Relaxed structures: amorphous Si0.6Al0.4O0.72N0.72 on 4H-SiC

The learned potential PET-MAD made the insulator by melting and quenching. DFT then relaxed each cell, the stacks only partly.

A periodic stack with two interfaces, and hydrogen caps where the channel is cut (Al20C120H24N40O42Si150), relaxed in r2SCAN:
396
Lattice="9.2284 5.328 0 -9.2284 5.328 0 0 0 46.313" pbc="T T T"
Si 0.031 0.03 0.044
Si -4.627 2.73 0.008
Si 1.546 2.66 0.024
Si -1.558 7.975 0.007
Si -4.616 7.96 0.074
C 7.674 4.462 0.537
C -3.09 1.79 0.594
C -0.035 1.796 0.627
C -1.556 4.441 0.577
C -4.621 4.486 0.642
C 1.542 4.463 0.639
C 4.597 4.453 0.576
C -0.006 7.128 0.621
C 3.059 7.157 0.604
C -7.702 4.468 0.677
C -6.149 7.104 0.666
C -3.071 7.096 0.68
Si -3.074 1.778 2.5
Si -0.009 1.782 2.508
Si -7.688 4.441 2.529
Si -1.543 4.437 2.489
Si 1.541 4.446 2.506
Si 4.609 4.444 2.502
Si 7.687 4.444 2.492
Si -4.615 4.454 2.513
Si -6.15 7.098 2.523
Si -3.074 7.091 2.535
Si 0.002 7.107 2.501
Si 3.068 7.115 2.497
C -1.538 0.888 3.142
C 1.538 0.888 3.142
C -6.152 3.552 3.142
C -3.076 3.552 3.142
C 0 3.552 3.142
C 3.076 3.552 3.142
C 6.152 3.552 3.142
C -4.614 6.216 3.142
C -1.538 6.216 3.142
C 1.538 6.216 3.142
C 4.614 6.216 3.142
C 0 8.88 3.142
Si -1.538 0.888 5.036
Si 1.538 0.888 5.036
Si -6.152 3.552 5.036
Si -3.076 3.552 5.036
Si 0 3.552 5.036
Si 3.076 3.552 5.036
Si 6.152 3.552 5.036
Si -4.614 6.216 5.036
Si -1.538 6.216 5.036
Si 1.538 6.216 5.036
Si 4.614 6.216 5.036
Si 0 8.88 5.036
C -3.076 1.776 5.666
C 0 1.776 5.666
C 3.076 1.776 5.666
C -7.69 4.44 5.666
C -4.614 4.44 5.666
C -1.538 4.44 5.666
C 1.538 4.44 5.666
C 4.614 4.44 5.666
C 7.69 4.44 5.666
C -3.076 7.104 5.666
C 0 7.104 5.666
C 3.076 7.104 5.666
Si -3.076 1.776 7.554
Si 0 1.776 7.554
Si 3.076 1.776 7.554
Si -7.69 4.44 7.554
Si -4.614 4.44 7.554
Si -1.538 4.44 7.554
Si 1.538 4.44 7.554
Si 4.614 4.44 7.554
Si 7.69 4.44 7.554
Si -3.076 7.104 7.554
Si 0 7.104 7.554
Si 3.076 7.104 7.554
C 0 0 8.178
C -4.614 2.664 8.178
C -1.538 2.664 8.178
C 1.538 2.664 8.178
C 4.614 2.664 8.178
C -6.152 5.328 8.178
C -3.076 5.328 8.178
C 0 5.328 8.178
C 3.076 5.328 8.178
C 6.152 5.328 8.178
C -1.538 7.992 8.178
C 1.538 7.992 8.178
Si 0 0 10.071
Si -4.614 2.664 10.071
Si -1.538 2.664 10.071
Si 1.538 2.664 10.071
Si 4.614 2.664 10.071
Si -6.152 5.328 10.071
Si -3.076 5.328 10.071
Si 0 5.328 10.071
Si 3.076 5.328 10.071
Si 6.152 5.328 10.071
Si -1.538 7.992 10.071
Si 1.538 7.992 10.071
C -3.076 1.776 10.702
C 0 1.776 10.702
C 3.076 1.776 10.702
C -7.69 4.44 10.702
C -4.614 4.44 10.702
C -1.538 4.44 10.702
C 1.538 4.44 10.702
C 4.614 4.44 10.702
C 7.69 4.44 10.702
C -3.076 7.104 10.702
C 0 7.104 10.702
C 3.076 7.104 10.702
H -3.076 1.776 11.772
H 0 1.776 11.772
H 3.076 1.776 11.772
H -7.69 4.44 11.772
H -4.614 4.44 11.772
H -1.538 4.44 11.772
H 1.538 4.44 11.772
H 4.614 4.44 11.772
H 7.69 4.44 11.772
H -3.076 7.104 11.772
H 0 7.104 11.772
H 3.076 7.104 11.772
H -3.076 1.776 15.632
H 0 1.776 15.632
H 3.076 1.776 15.632
H -7.69 4.44 15.632
H -4.614 4.44 15.632
H -1.538 4.44 15.632
H 1.538 4.44 15.632
H 4.614 4.44 15.632
H 7.69 4.44 15.632
H -3.076 7.104 15.632
H 0 7.104 15.632
H 3.076 7.104 15.632
C -3.076 1.776 16.702
C 0 1.776 16.702
C 3.076 1.776 16.702
C -7.69 4.44 16.702
C -4.614 4.44 16.702
C -1.538 4.44 16.702
C 1.538 4.44 16.702
C 4.614 4.44 16.702
C 7.69 4.44 16.702
C -3.076 7.104 16.702
C 0 7.104 16.702
C 3.076 7.104 16.702
Si 0 0 17.333
Si -4.614 2.664 17.333
Si -1.538 2.664 17.333
Si 1.538 2.664 17.333
Si 4.614 2.664 17.333
Si -6.152 5.328 17.333
Si -3.076 5.328 17.333
Si 0 5.328 17.333
Si 3.076 5.328 17.333
Si 6.152 5.328 17.333
Si -1.538 7.992 17.333
Si 1.538 7.992 17.333
C 0 0 19.227
C -4.614 2.664 19.227
C -1.538 2.664 19.227
C 1.538 2.664 19.227
C 4.614 2.664 19.227
C -6.152 5.328 19.227
C -3.076 5.328 19.227
C 0 5.328 19.227
C 3.076 5.328 19.227
C 6.152 5.328 19.227
C -1.538 7.992 19.227
C 1.538 7.992 19.227
Si -3.076 1.776 19.85
Si 0 1.776 19.85
Si 3.076 1.776 19.85
Si -7.69 4.44 19.85
Si -4.614 4.44 19.85
Si -1.538 4.44 19.85
Si 1.538 4.44 19.85
Si 4.614 4.44 19.85
Si 7.69 4.44 19.85
Si -3.076 7.104 19.85
Si 0 7.104 19.85
Si 3.076 7.104 19.85
C -3.076 1.776 21.738
C 0 1.776 21.738
C 3.076 1.776 21.738
C -7.69 4.44 21.738
C -4.614 4.44 21.738
C -1.538 4.44 21.738
C 1.538 4.44 21.738
C 4.614 4.44 21.738
C 7.69 4.44 21.738
C -3.076 7.104 21.738
C 0 7.104 21.738
C 3.076 7.104 21.738
Si -1.538 0.888 22.369
Si 1.538 0.888 22.369
Si -6.152 3.552 22.369
Si -3.076 3.552 22.369
Si 0 3.552 22.369
Si 3.076 3.552 22.369
Si 6.152 3.552 22.369
Si -4.614 6.216 22.369
Si -1.538 6.216 22.369
Si 1.538 6.216 22.369
Si 4.614 6.216 22.369
Si 0 8.88 22.369
C -1.538 0.888 24.262
C 1.538 0.888 24.262
C -6.152 3.552 24.262
C -3.076 3.552 24.262
C 0 3.552 24.262
C 3.076 3.552 24.262
C 6.152 3.552 24.262
C -4.614 6.216 24.262
C -1.538 6.216 24.262
C 1.538 6.216 24.262
C 4.614 6.216 24.262
C 0 8.88 24.262
Si -0.007 1.768 24.919
Si -7.685 4.439 24.926
Si -1.543 4.425 24.889
Si 1.535 4.426 24.866
Si 4.615 4.428 24.868
Si 7.684 4.438 24.893
Si -4.61 4.454 24.902
Si -6.148 7.102 24.9
Si -3.074 7.101 24.866
Si 0.007 7.106 24.867
Si 3.084 7.103 24.878
Si 6.151 7.103 24.876
C 4.615 4.396 26.742
C -3.044 7.088 26.724
C 0.03 7.093 26.725
C 6.139 7.098 26.741
C -1.54 4.382 26.809
C 1.529 4.392 26.759
C 7.666 4.427 26.798
C -4.59 4.475 26.828
C -6.133 7.098 26.775
C 3.107 7.09 26.779
C -0.019 1.742 26.864
C -7.667 4.429 26.874
Si -0.008 5.298 27.314
Si 3.088 5.275 27.263
Si -1.513 7.969 27.343
Si 1.557 2.605 27.422
Si -4.593 2.698 27.37
Si 6.099 5.327 27.396
Si -3.012 5.358 27.375
Si -4.558 7.956 27.44
Si 1.568 7.959 27.439
Si -0.028 10.596 27.443
Si -1.589 2.595 27.487
Si -6.115 5.366 27.512
O -4.409 2.828 29.04
O 2.925 5.126 28.968
O -1.393 7.801 28.981
O -1.886 2.4 29.134
O 1.59 2.462 29.076
N 0.006 5.387 29.051
N 5.788 5.485 29.075
O -2.764 5.609 29.082
N 1.698 7.617 29.131
N -4.385 7.976 29.125
O -0.144 10.409 29.069
N -5.966 5.559 29.23
Si 1.563 5.919 29.55
Si -1.312 6.349 29.715
Si 5.94 7.019 29.739
Al 4.594 4.298 29.819
Si 2.244 1.337 30.07
Al -4.398 6.324 30.064
Si -0.072 10.37 30.671
Si 1.676 7.955 30.823
O 1.136 0.694 31.047
Al -4.746 3.544 30.997
O 3.317 1.96 31.149
N 1.629 6.218 31.188
O 0.281 8.817 31.244
N 5.204 7.19 31.26
N -1.227 6.487 31.402
N -3.873 5.096 31.499
O 7.833 5.461 31.452
O 2.835 8.812 31.45
N 4.192 4.486 31.573
O -0.381 4.258 32.217
Al -2.045 4.936 32.195
Si 0.403 5.668 32.276
Si 4.561 5.974 32.34
Si 3.691 3.065 32.384
Al -0.705 7.818 32.681
Si 7.513 5.237 33.071
O -4.385 7.56 33.109
O 5.967 5.691 33.222
Al -4.253 5.856 33.304
O 2.451 3.351 33.369
O -1.645 9.013 33.357
N 0.54 6.794 33.501
O -2.521 5.464 33.802
N 3.691 6.449 33.761
O -0.843 0.818 34.01
N -2.565 2.827 34.506
Al 5.406 6.841 34.59
Al 2.03 7.246 34.554
N -4.742 4.745 34.667
O -6.799 6.381 34.72
Si 1.901 2.615 34.81
Si -3.079 4.376 35.016
Si -1.026 2.103 35.077
N 0.359 2.959 35.15
N 1.922 8.887 35.325
Si -6.302 4.927 35.366
Al 3.691 5.056 35.383
O 2.985 3.45 35.856
N 5.3 5.627 35.927
O 2.336 6.05 35.946
O -2.518 4.742 36.446
O -1.487 1.409 36.511
O -6.404 5.113 37.055
Si 6.354 6.142 37.141
Al 1.579 9.067 37.219
Si 2.268 6.046 37.632
O -3.616 2.265 37.652
Al 3.056 3.084 37.706
O 0.845 5.301 37.83
Al -2.785 3.966 37.959
N 2.618 7.652 38.027
N 0.231 10.018 38.03
N -5.028 7.186 38.108
O 3.417 4.894 38.206
O 1.251 2.686 38.304
N 6.572 5.198 38.543
Si -5.444 5.658 38.494
Si 4.205 7.991 38.649
N -4.453 4.279 38.693
Si 0.339 4.067 38.799
Al 1.079 0.851 38.871
N -1.32 3.992 39.077
Si 8.153 4.788 39.11
Al 4.935 5.149 39.519
N -6.679 5.473 39.707
N 4.468 6.975 40.018
O -0.277 0.798 40.064
O -2.421 6.218 40.119
O 1.09 4.468 40.174
O 5.132 3.54 40.398
Si -1.995 4.697 40.561
N -1.158 9.241 40.629
Al -2.385 7.845 40.79
O -2.987 3.491 41.095
Si -4.374 2.671 41.368
Si -6.367 5.312 41.374
Si 8.885 5.208 41.513
Si 0.617 4.701 41.691
Si 4.507 2.81 41.803
O -5.759 6.856 41.789
N -5.333 4.021 42.024
N -1.033 4.856 41.96
N -7.941 5.034 42.251
O 1.498 5.928 42.261
N -3.219 7.591 42.4
O 1.031 3.298 42.463
N -1.099 0.923 42.621
N 5.24 6.781 42.614
N 3.884 4.115 42.665
Si -2.46 1.425 43.452
Si 4.394 5.511 43.47
Al 0.193 1.984 43.609
Al 2.36 3.761 43.647
Al -4.787 4.377 43.801
Al -1.441 4.627 43.754
Si -7.711 4.513 43.935
Al 1.314 6.475 43.89
Si -3.119 7.182 43.995
N -1.581 2.683 44.417
N -3.124 5.427 44.428
N 2.974 5.499 44.546
O 5.943 5.529 44.545
N 1.365 8.203 44.518
N -6.25 5.143 44.586
N 0.001 5.381 44.598
N 1.568 2.543 44.692
O -4.508 2.898 44.724
O -8.961 5.388 44.706
O -1.797 7.865 44.695
O -4.446 7.809 44.763
Si -1.559 2.675 46.236
Si -6.179 5.344 46.288
Si -3.095 5.342 46.288
Si 0.001 5.341 46.284
Si 3.045 5.387 46.302
Si 6.111 5.358 46.297
Si 1.5 8.068 46.267

A periodic stack with two interfaces, and hydrogen caps where the channel is cut (Al20C120H24N40O42Si150), relaxed in r2SCAN:
396
Lattice="9.2284 5.328 0 -9.2284 5.328 0 0 0 45.746" pbc="T T T"
Si 4.686 2.772 0.032
Si 6.105 5.376 0.025
Si 3.074 5.326 0.135
Si -1.507 8.004 0.104
Si -4.581 2.685 0.341
C 0.02 1.816 0.531
C -7.701 4.477 0.545
C -1.55 4.463 0.55
C 1.546 4.417 0.639
C -4.574 4.469 0.565
C 7.689 4.488 0.564
C -6.076 7.095 0.63
C 3.07 7.149 0.623
C -3.041 1.804 0.668
C -3.047 7.137 0.653
C 0.045 7.094 0.657
C 4.616 4.502 0.761
Si 0.007 1.786 2.461
Si -1.541 4.447 2.46
Si 1.534 4.424 2.515
Si -7.702 4.452 2.473
Si -4.602 4.455 2.515
Si 7.688 4.45 2.49
Si -6.139 7.101 2.497
Si -3.071 7.103 2.51
Si 0.007 7.098 2.521
Si -3.064 1.78 2.557
Si 4.616 4.441 2.57
Si 3.068 7.112 2.557
C -1.538 0.888 3.142
C 1.538 0.888 3.142
C -6.152 3.552 3.142
C -3.076 3.552 3.142
C 0 3.552 3.142
C 3.076 3.552 3.142
C 6.152 3.552 3.142
C -4.614 6.216 3.142
C -1.538 6.216 3.142
C 1.538 6.216 3.142
C 4.614 6.216 3.142
C 0 8.88 3.142
Si -1.538 0.888 5.036
Si 1.538 0.888 5.036
Si -6.152 3.552 5.036
Si -3.076 3.552 5.036
Si 0 3.552 5.036
Si 3.076 3.552 5.036
Si 6.152 3.552 5.036
Si -4.614 6.216 5.036
Si -1.538 6.216 5.036
Si 1.538 6.216 5.036
Si 4.614 6.216 5.036
Si 0 8.88 5.036
C -3.076 1.776 5.666
C 0 1.776 5.666
C 3.076 1.776 5.666
C -7.69 4.44 5.666
C -4.614 4.44 5.666
C -1.538 4.44 5.666
C 1.538 4.44 5.666
C 4.614 4.44 5.666
C 7.69 4.44 5.666
C -3.076 7.104 5.666
C 0 7.104 5.666
C 3.076 7.104 5.666
Si -3.076 1.776 7.554
Si 0 1.776 7.554
Si 3.076 1.776 7.554
Si -7.69 4.44 7.554
Si -4.614 4.44 7.554
Si -1.538 4.44 7.554
Si 1.538 4.44 7.554
Si 4.614 4.44 7.554
Si 7.69 4.44 7.554
Si -3.076 7.104 7.554
Si 0 7.104 7.554
Si 3.076 7.104 7.554
C 0 0 8.178
C -4.614 2.664 8.178
C -1.538 2.664 8.178
C 1.538 2.664 8.178
C 4.614 2.664 8.178
C -6.152 5.328 8.178
C -3.076 5.328 8.178
C 0 5.328 8.178
C 3.076 5.328 8.178
C 6.152 5.328 8.178
C -1.538 7.992 8.178
C 1.538 7.992 8.178
Si 0 0 10.071
Si -4.614 2.664 10.071
Si -1.538 2.664 10.071
Si 1.538 2.664 10.071
Si 4.614 2.664 10.071
Si -6.152 5.328 10.071
Si -3.076 5.328 10.071
Si 0 5.328 10.071
Si 3.076 5.328 10.071
Si 6.152 5.328 10.071
Si -1.538 7.992 10.071
Si 1.538 7.992 10.071
C -3.076 1.776 10.702
C 0 1.776 10.702
C 3.076 1.776 10.702
C -7.69 4.44 10.702
C -4.614 4.44 10.702
C -1.538 4.44 10.702
C 1.538 4.44 10.702
C 4.614 4.44 10.702
C 7.69 4.44 10.702
C -3.076 7.104 10.702
C 0 7.104 10.702
C 3.076 7.104 10.702
H -3.076 1.776 11.772
H 0 1.776 11.772
H 3.076 1.776 11.772
H -7.69 4.44 11.772
H -4.614 4.44 11.772
H -1.538 4.44 11.772
H 1.538 4.44 11.772
H 4.614 4.44 11.772
H 7.69 4.44 11.772
H -3.076 7.104 11.772
H 0 7.104 11.772
H 3.076 7.104 11.772
H -3.076 1.776 15.632
H 0 1.776 15.632
H 3.076 1.776 15.632
H -7.69 4.44 15.632
H -4.614 4.44 15.632
H -1.538 4.44 15.632
H 1.538 4.44 15.632
H 4.614 4.44 15.632
H 7.69 4.44 15.632
H -3.076 7.104 15.632
H 0 7.104 15.632
H 3.076 7.104 15.632
C -3.076 1.776 16.702
C 0 1.776 16.702
C 3.076 1.776 16.702
C -7.69 4.44 16.702
C -4.614 4.44 16.702
C -1.538 4.44 16.702
C 1.538 4.44 16.702
C 4.614 4.44 16.702
C 7.69 4.44 16.702
C -3.076 7.104 16.702
C 0 7.104 16.702
C 3.076 7.104 16.702
Si 0 0 17.333
Si -4.614 2.664 17.333
Si -1.538 2.664 17.333
Si 1.538 2.664 17.333
Si 4.614 2.664 17.333
Si -6.152 5.328 17.333
Si -3.076 5.328 17.333
Si 0 5.328 17.333
Si 3.076 5.328 17.333
Si 6.152 5.328 17.333
Si -1.538 7.992 17.333
Si 1.538 7.992 17.333
C 0 0 19.227
C -4.614 2.664 19.227
C -1.538 2.664 19.227
C 1.538 2.664 19.227
C 4.614 2.664 19.227
C -6.152 5.328 19.227
C -3.076 5.328 19.227
C 0 5.328 19.227
C 3.076 5.328 19.227
C 6.152 5.328 19.227
C -1.538 7.992 19.227
C 1.538 7.992 19.227
Si -3.076 1.776 19.85
Si 0 1.776 19.85
Si 3.076 1.776 19.85
Si -7.69 4.44 19.85
Si -4.614 4.44 19.85
Si -1.538 4.44 19.85
Si 1.538 4.44 19.85
Si 4.614 4.44 19.85
Si 7.69 4.44 19.85
Si -3.076 7.104 19.85
Si 0 7.104 19.85
Si 3.076 7.104 19.85
C -3.076 1.776 21.738
C 0 1.776 21.738
C 3.076 1.776 21.738
C -7.69 4.44 21.738
C -4.614 4.44 21.738
C -1.538 4.44 21.738
C 1.538 4.44 21.738
C 4.614 4.44 21.738
C 7.69 4.44 21.738
C -3.076 7.104 21.738
C 0 7.104 21.738
C 3.076 7.104 21.738
Si -1.538 0.888 22.369
Si 1.538 0.888 22.369
Si -6.152 3.552 22.369
Si -3.076 3.552 22.369
Si 0 3.552 22.369
Si 3.076 3.552 22.369
Si 6.152 3.552 22.369
Si -4.614 6.216 22.369
Si -1.538 6.216 22.369
Si 1.538 6.216 22.369
Si 4.614 6.216 22.369
Si 0 8.88 22.369
C -1.538 0.888 24.262
C 1.538 0.888 24.262
C -6.152 3.552 24.262
C -3.076 3.552 24.262
C 0 3.552 24.262
C 3.076 3.552 24.262
C 6.152 3.552 24.262
C -4.614 6.216 24.262
C -1.538 6.216 24.262
C 1.538 6.216 24.262
C 4.614 6.216 24.262
C 0 8.88 24.262
Si 0.001 1.757 24.887
Si 3.069 1.775 24.89
Si -4.622 4.44 24.88
Si -1.55 4.439 24.873
Si 1.539 4.442 24.907
Si 4.614 4.434 24.883
Si -3.087 7.108 24.905
Si 0 7.096 24.902
Si 3.082 7.104 24.886
Si 6.142 7.093 24.911
Si -1.537 9.754 24.882
Si 1.538 9.764 24.882
C -1.59 4.417 26.743
C 4.604 4.413 26.745
C -1.538 9.699 26.749
C -0.015 1.71 26.769
C 3.033 1.765 26.786
C -4.656 4.44 26.758
C 1.531 4.435 26.843
C -3.125 7.093 26.809
C -0.004 7.06 26.821
C 3.092 7.097 26.751
C 6.127 7.06 26.838
C 1.53 9.734 26.757
Si -1.552 2.618 27.333
Si 1.483 2.64 27.411
Si 6.17 5.231 27.401
Si -6.202 5.322 27.379
Si -3.154 5.308 27.39
Si -0.053 5.273 27.375
Si 3.127 5.348 27.415
Si -1.563 7.918 27.439
Si 1.569 7.956 27.405
Si -0.02 10.548 27.418
Si -4.62 2.696 27.452
Si 4.541 2.672 27.455
O -1.377 2.649 28.947
N 6.253 4.811 29.075
O -0.355 5.07 29.075
N 3.481 5.566 29.112
N 1.822 8.005 29.108
N -0.047 10.121 29.118
N 1.376 2.638 29.183
N 4.177 2.844 29.178
N -4.752 2.95 29.182
N -3.257 5.341 29.15
N -6.258 5.43 29.189
N -1.564 7.731 29.209
Si 2.841 1.871 29.81
Si -0.14 3.285 29.78
Si 4.694 4.456 29.792
Si -1.805 6.1 29.761
Si 3.241 7.161 29.795
Si -4.67 4.544 29.913
Si -1.539 9.451 29.853
Si 1.392 9.505 29.881
O -1.612 5.614 31.224
O -0.5 3.231 31.273
O 2.867 1.671 31.392
N 4.887 4.697 31.446
N 3.229 7.078 31.462
N 1.419 9.305 31.534
N -1.52 9.762 31.502
N -5.106 4.569 31.58
O 1.026 5.412 31.991
Si 2.953 8.635 32.124
Si 6.412 5.343 32.169
Al 2.753 5.399 32.228
Si -0.473 5.752 32.438
O -2.533 1.567 32.525
Si -5.466 6.098 32.535
Al -0.139 8.985 32.617
O -0.672 7.317 32.694
Al -1.22 2.808 32.841
N -4.009 6.942 32.761
Al 4.756 3.387 32.891
N 2.999 3.859 33.241
O 0.096 2.03 33.552
O 6.026 4.578 33.629
N -1.272 4.756 33.654
O 2.978 8.579 33.693
Al -2.797 6.143 33.904
Al 1.671 2.47 33.971
N -6.494 6.091 34.002
N 0.25 9.177 34.412
Al -7.223 4.363 34.616
Al 3.113 4.309 35.038
Al 5.799 5.585 35.075
O -1.897 7.212 35.096
Al -0.07 4.828 35.283
O -3.871 5.64 35.342
O 0.509 6.481 35.294
Si -0.329 7.877 35.35
N 4.033 5.832 35.399
O 4.153 2.797 35.493
N 1.408 3.686 35.481
Al -5.591 6.289 35.766
O 6.923 6.648 35.916
O -6.316 4.316 36.189
Al -2.597 6.179 36.436
O 6.157 4.431 36.511
O -1.358 4.862 36.718
O -0.486 8.377 36.916
Al 4.93 3.255 37.02
Si 3.81 6.04 37.082
N 2.606 1.531 37.31
Al 1.876 3.26 37.263
Si 6.679 5.823 37.308
O 2.659 7.174 37.37
O 3.44 4.386 37.496
Si 2.692 8.793 37.597
N -3.252 7.249 37.678
O 5.216 6.338 37.909
O 0.639 4.105 38.175
Si -0.933 4.346 38.295
Si -0.365 9.285 38.268
N 7.911 5.439 38.389
N 1.361 9.638 38.368
O -5.25 3.611 38.633
Si -7.251 5.981 38.66
Si -2.407 7.105 39.108
N -1.733 3.075 39.203
N -1.678 5.543 39.337
O 0.837 1.531 39.37
N -1.125 8.242 39.494
Al -0.857 1.484 39.556
N -6.021 5.729 39.896
O 3.385 5.946 39.931
O 3.386 3.17 40.085
Si -5.323 4.172 40.167
O -3.593 7.194 40.205
Si -2.328 4.279 40.316
Si -5.165 7.074 40.511
Si 3.023 4.576 40.802
N -3.865 4.495 41.032
Si 4.223 6.718 41.18
Si -0.906 8.304 41.179
N 3.248 8.221 41.285
O 1.532 4.456 41.376
O -0.993 1.194 41.533
O 5.727 7.2 41.522
N 0.285 9.456 41.629
O -1.369 3.993 41.72
N 0.091 6.943 41.896
N 4.173 5.138 41.977
Al 1.59 8.236 41.959
O -2.28 8.318 42
O 1.486 1.147 42.12
Al 0.105 4.973 42.143
N -5.091 6.908 42.222
Si 0.145 0.295 42.331
Al -2.059 2.376 42.355
Al -4.484 5.126 42.744
Si -6.54 6.722 43.15
Al -3.354 7.44 43.054
Si 4.537 4.763 43.558
Si -0.053 7.015 43.6
N -3.181 5.712 43.886
O -0.126 0.146 43.97
O -1.758 2.61 44.048
N -6.063 5.272 43.95
N 0.076 5.398 44.001
O 1.344 7.907 44.037
O 1.975 2.548 44.116
N 4.932 3.213 44.16
O 5.804 5.653 44.17
O -1.31 7.857 44.224
O 3.176 5.341 44.28
Si -0.019 0.059 45.605
Si -1.546 2.702 45.642
Si -6.118 5.326 45.647
Si -3.046 5.433 45.55
Si 1.647 2.648 45.721
Si 0.024 5.279 45.697
Si 1.528 8.033 45.739
